Relaxed structures: RaGa2SiSe6

One point defect at a time was put into RaGa2SiSe6: Ga vacancy (site 1 of 2); H interstitial; Cu interstitial. The perfect cell has 30 atoms. Its lattice was held, and the atoms relaxed.

RaGa2SiSe6 (P1), relaxed in r2SCAN:
30
Lattice="4.0296 5.1928 6.3924 7.5126 -6.5258 -0.062 0.5402 7.8853 -6.4228" pbc="T T T"
Se 1.387 4.872 -4.568
Ga 5.672 4.312 -3.818
Se 5.571 -0.078 -3.531
Se 4.59 6.457 -3.521
Si 2.463 5.973 -2.889
Se 8.793 1.401 -2.785
Se 6.767 -3.254 -1.676
Se 5.786 3.281 -1.665
Se 4.805 9.816 -1.655
Ga 3.504 2.825 -1.186
Ga 10.036 2.833 -1.237
Se 3.397 -1.56 -0.855
Se 8.948 4.984 -0.896
Se 2.416 4.975 -0.845
Ra 6.65 0.049 -0.083
Ra 5.669 6.583 -0.073
Ra 0.118 0.04 -0.032
Se 3.398 1.547 0.841
Se 9.93 1.556 0.789
Se 8.949 8.09 0.8
Se 7.378 -3.004 1.803
Se 6.397 3.53 1.814
Ga 4.151 2.961 2.615
Ga 10.683 2.97 2.564
Se 3.068 5.106 2.913
Si 8.454 -1.904 3.482
Si 7.473 4.631 3.493
Se 7.271 0.051 3.648
Se 6.29 6.585 3.658
Ga 8.515 1.483 5.196

RaGa2SiSe6 (P1), relaxed in PBEsol:
30
Lattice="3.9842 5.1226 6.3048 7.4021 -6.4398 -0.043 0.5145 7.7788 -6.3226" pbc="T T T"
Se 1.388 4.79 -4.553
Ga 5.589 4.251 -3.753
Se 5.515 -0.033 -3.459
Se 4.547 6.414 -3.451
Si 2.416 5.898 -2.846
Se 8.597 1.393 -2.742
Se 6.699 -3.201 -1.595
Se 5.732 3.246 -1.587
Se 4.764 9.693 -1.579
Ga 3.437 2.778 -1.157
Ga 9.871 2.785 -1.191
Se 3.333 -1.518 -0.79
Se 2.365 4.929 -0.782
Se 8.799 4.936 -0.816
Ra 6.531 0.037 -0.069
Ra 5.564 6.484 -0.061
Ra 0.097 0.03 -0.035
Se 3.333 1.465 0.846
Se 9.767 1.472 0.811
Se 8.8 7.919 0.82
Se 7.308 -2.982 1.735
Se 6.34 3.465 1.744
Ga 10.541 2.926 2.544
Ga 4.107 2.919 2.578
Se 3.065 5.083 2.88
Si 8.335 -1.874 3.442
Si 7.368 4.573 3.45
Se 7.115 0.061 3.589
Se 6.147 6.508 3.597
Ga 8.389 1.454 5.14

A neutral Ga vacancy (site 1 of 2) in RaGa2SiSe6 (P1), 30-atom cell, relaxed in r2SCAN:
29
Lattice="4.0296 5.1928 6.3924 7.5126 -6.5258 -0.062 0.5402 7.8853 -6.4228" pbc="T T T"
Ra 0.751 8.07 -6.093
Se 4.949 2.838 -5.509
Ga 5.688 4.338 -3.797
Se 5.555 -0.185 -3.527
Se 4.548 6.439 -3.543
Si 2.389 5.925 -2.958
Se 8.811 1.295 -2.733
Se 6.762 -3.286 -1.618
Se 5.882 3.32 -1.643
Se 4.253 10.391 -1.63
Ga 3.58 2.81 -1.213
Se 9.587 4.709 -1.185
Se 2.416 4.894 -0.912
Se 3.304 -1.65 -0.842
Ra 6.758 0.091 -0.192
Ra 5.47 6.609 -0.017
Se 9.942 1.416 0.813
Se 3.433 1.587 0.852
Se 7.389 -2.949 1.767
Se 6.365 3.503 1.831
Se 5.404 9.892 1.778
Ga 4.051 3.199 2.483
Ga 10.675 2.847 2.564
Se 3.015 5.415 2.679
Si 8.529 -1.852 3.39
Si 7.463 4.57 3.525
Se 6.332 6.545 3.69
Se 7.21 -0.054 3.852
Ga 8.532 1.44 5.299

A neutral Ga vacancy (site 1 of 2) in RaGa2SiSe6 (P1), 30-atom cell, relaxed in PBEsol:
29
Lattice="3.9842 5.1226 6.3048 7.4021 -6.4398 -0.043 0.5145 7.7788 -6.3226" pbc="T T T"
Ra 0.688 7.955 -6.007
Ga 5.608 4.266 -3.741
Se 4.509 6.391 -3.475
Se 5.505 -0.12 -3.425
Si 2.347 5.865 -2.906
Se 8.636 1.314 -2.659
Se 6.689 -3.223 -1.551
Se 5.83 3.275 -1.575
Se 4.218 10.26 -1.549
Ga 3.517 2.764 -1.178
Se 9.403 4.58 -1.115
Se 3.214 -1.617 -0.784
Se 2.369 4.855 -0.843
Ra 6.636 0.078 -0.144
Ra 5.41 6.488 -0.005
Se 9.809 1.375 0.789
Se 3.373 1.498 0.86
Se 8.821 7.858 0.892
Se 7.315 -2.928 1.685
Se 5.361 9.76 1.713
Se 6.304 3.441 1.764
Ga 3.996 3.155 2.45
Ga 10.532 2.825 2.536
Se 2.994 5.396 2.654
Si 8.403 -1.848 3.361
Si 7.355 4.517 3.484
Se 6.184 6.473 3.636
Se 7.06 -0.05 3.783
Ga 8.403 1.412 5.233

A neutral H interstitial in RaGa2SiSe6 (P1), 30-atom cell, spin-polarized, relaxed in r2SCAN:
31
Lattice="4.0296 5.1928 6.3924 7.5126 -6.5258 -0.062 0.5402 7.8853 -6.4228" pbc="T T T"
Se 1.396 4.83 -4.576
Ga 5.673 4.326 -3.823
Se 5.534 -0.131 -3.572
Se 4.591 6.465 -3.531
Si 2.469 5.954 -2.91
Se 8.755 1.35 -2.85
Se 5.783 3.273 -1.68
Se 6.771 -3.246 -1.624
Se 4.628 9.781 -1.62
Ga 3.499 2.82 -1.194
Ga 9.812 2.813 -1.188
Se 2.419 4.975 -0.86
Se 8.926 5.107 -0.892
Se 3.366 -1.562 -0.849
H 8.337 2.537 -0.206
Ra 6.634 0.076 -0.11
Ra 5.713 6.567 -0.108
Ra 0.108 0.019 -0.047
Se 3.361 1.542 0.83
Se 8.948 8.096 0.806
Se 10.027 1.428 0.881
Se 7.378 -2.978 1.811
Se 6.329 3.492 1.842
Ga 4.074 2.929 2.648
Ga 10.711 2.944 2.608
Se 3.063 5.116 2.906
Si 8.436 -1.838 3.47
Si 7.44 4.602 3.489
Se 7.262 0.121 3.621
Se 6.295 6.58 3.642
Ga 8.508 1.496 5.208

A neutral H interstitial in RaGa2SiSe6 (P1), 30-atom cell, spin-polarized, relaxed in PBEsol:
31
Lattice="3.9842 5.1226 6.3048 7.4021 -6.4398 -0.043 0.5145 7.7788 -6.3226" pbc="T T T"
Se 1.402 4.737 -4.567
Ga 5.603 4.265 -3.756
Se 5.483 -0.1 -3.504
Se 4.555 6.42 -3.462
Si 2.429 5.867 -2.872
Se 8.564 1.324 -2.811
Se 5.745 3.24 -1.596
Se 6.712 -3.197 -1.543
Se 4.549 9.652 -1.534
Ga 3.447 2.764 -1.167
Ga 9.612 2.748 -1.109
Se 3.307 -1.523 -0.784
Se 2.379 4.918 -0.801
Se 8.786 5.087 -0.804
H 8.104 2.601 -0.225
Ra 6.545 0.074 -0.1
Ra 5.608 6.478 -0.093
Ra 0.102 0.012 -0.048
Se 3.304 1.453 0.835
Se 8.81 7.924 0.829
Se 9.854 1.317 0.913
Se 7.32 -2.952 1.746
Se 6.265 3.417 1.773
Ga 4.02 2.881 2.617
Ga 10.572 2.88 2.58
Se 3.066 5.099 2.876
Si 8.316 -1.794 3.434
Si 7.339 4.534 3.444
Se 7.105 0.146 3.558
Se 6.164 6.498 3.576
Ga 8.391 1.467 5.152

A neutral Cu interstitial in RaGa2SiSe6 (P1), 30-atom cell, relaxed in r2SCAN:
31
Lattice="4.0296 5.1928 6.3924 7.5126 -6.5258 -0.062 0.5402 7.8853 -6.4228" pbc="T T T"
Ga 5.742 4.292 -3.801
Se 5.608 -0.148 -3.498
Se 4.63 6.409 -3.519
Se 8.8 1.187 -2.99
Si 2.496 5.811 -2.984
Se 5.905 3.148 -1.666
Se 6.763 -3.324 -1.648
Se 4.655 9.805 -1.64
Ga 9.816 2.838 -1.429
Ga 3.576 2.805 -1.129
Se 2.498 4.964 -0.86
Se 3.37 -1.604 -0.839
Se 9.012 5.3 -0.779
Ra 6.62 -0.149 -0.095
Ra 5.709 6.651 -0.124
Ra 0.159 -0.002 -0.029
Cu 7.82 3.229 -0.047
Se 9.636 1.649 0.769
Se 8.981 8.062 0.84
Se 3.429 1.485 0.859
Se 5.419 9.788 1.788
Se 7.466 -3.057 1.862
Se 6.341 3.589 1.862
Ga 4.038 2.94 2.631
Ga 10.67 2.86 2.567
Se 3.059 5.137 2.898
Si 8.427 -1.806 3.502
Si 7.509 4.63 3.535
Se 7.242 0.149 3.572
Se 6.373 6.597 3.687
Ga 8.504 1.44 5.222

A neutral Cu interstitial in RaGa2SiSe6 (P1), 30-atom cell, relaxed in PBEsol:
31
Lattice="3.9842 5.1226 6.3048 7.4021 -6.4398 -0.043 0.5145 7.7788 -6.3226" pbc="T T T"
Ga 5.611 4.206 -3.753
Se 5.533 -0.08 -3.429
Se 4.6 6.384 -3.437
Se 8.627 1.259 -2.918
Si 2.46 5.791 -2.914
Se 6.697 -3.26 -1.587
Se 5.829 3.109 -1.593
Se 4.683 9.674 -1.555
Ga 9.757 2.771 -1.359
Ga 3.481 2.796 -1.105
Se 3.311 -1.574 -0.757
Se 2.441 4.974 -0.772
Se 8.908 5.134 -0.746
Ra 6.459 -0.155 -0.058
Ra 5.635 6.499 -0.108
Ra 0.152 0.023 -0.05
Cu 7.714 3.103 0.011
Se 9.491 1.566 0.789
Se 8.825 7.861 0.81
Se 3.343 1.414 0.851
Se 7.356 -3.056 1.749
Se 5.379 9.72 1.73
Se 6.251 3.545 1.832
Ga 10.533 2.854 2.545
Ga 3.974 2.884 2.601
Se 3.041 5.101 2.862
Si 8.295 -1.827 3.423
Se 7.08 0.113 3.513
Si 7.388 4.593 3.524
Se 6.207 6.537 3.627
Ga 8.383 1.4 5.133
